Relaxed crystal structures

YbY2O4Cl (P4/mmm), relaxed in r2SCAN:
{"group": "P4/mmm", "cell": {"a": 3.865, "c": 8.83}, "sites": [["Yb", "1a", 0, 0, 0], ["Y", "2h", 0.5, 0.5, 0.2574], ["O", "4i", 0, 0.5, 0.153], ["Cl", "1b", 0, 0, 0.5]]}

YbAl2O4Cl (P4/mmm), relaxed in r2SCAN:
{"group": "P4/mmm", "cell": {"a": 3.557, "c": 8.294}, "sites": [["Yb", "1a", 0, 0, 0], ["Al", "2h", 0.5, 0.5, 0.2349], ["O", "4i", 0, 0.5, 0.1721], ["Cl", "1b", 0, 0, 0.5]]}

Yb3O4Cl (P4/mmm), relaxed in r2SCAN:
{"group": "P4/mmm", "cell": {"a": 3.809, "c": 8.75}, "sites": [["Yb", "1a", 0, 0, 0], ["Yb", "2h", 0.5, 0.5, 0.2611], ["O", "4i", 0, 0.5, 0.1545], ["Cl", "1b", 0, 0, 0.5]]}

La2YbO4I (P4/mmm), relaxed in r2SCAN:
{"group": "P4/mmm", "cell": {"a": 4.033, "c": 9.661}, "sites": [["Yb", "1a", 0, 0, 0], ["La", "2h", 0.5, 0.5, 0.247], ["O", "4i", 0, 0.5, 0.1379], ["I", "1b", 0, 0, 0.5]]}

KYbMg2O4 (P4/mmm), relaxed in r2SCAN:
{"group": "P4/mmm", "cell": {"a": 3.934, "c": 6.941}, "sites": [["Yb", "1a", 0, 0, 0], ["Mg", "2h", 0.5, 0.5, 0.2237], ["O", "4i", 0, 0.5, 0.1995], ["K", "1b", 0, 0, 0.5]]}
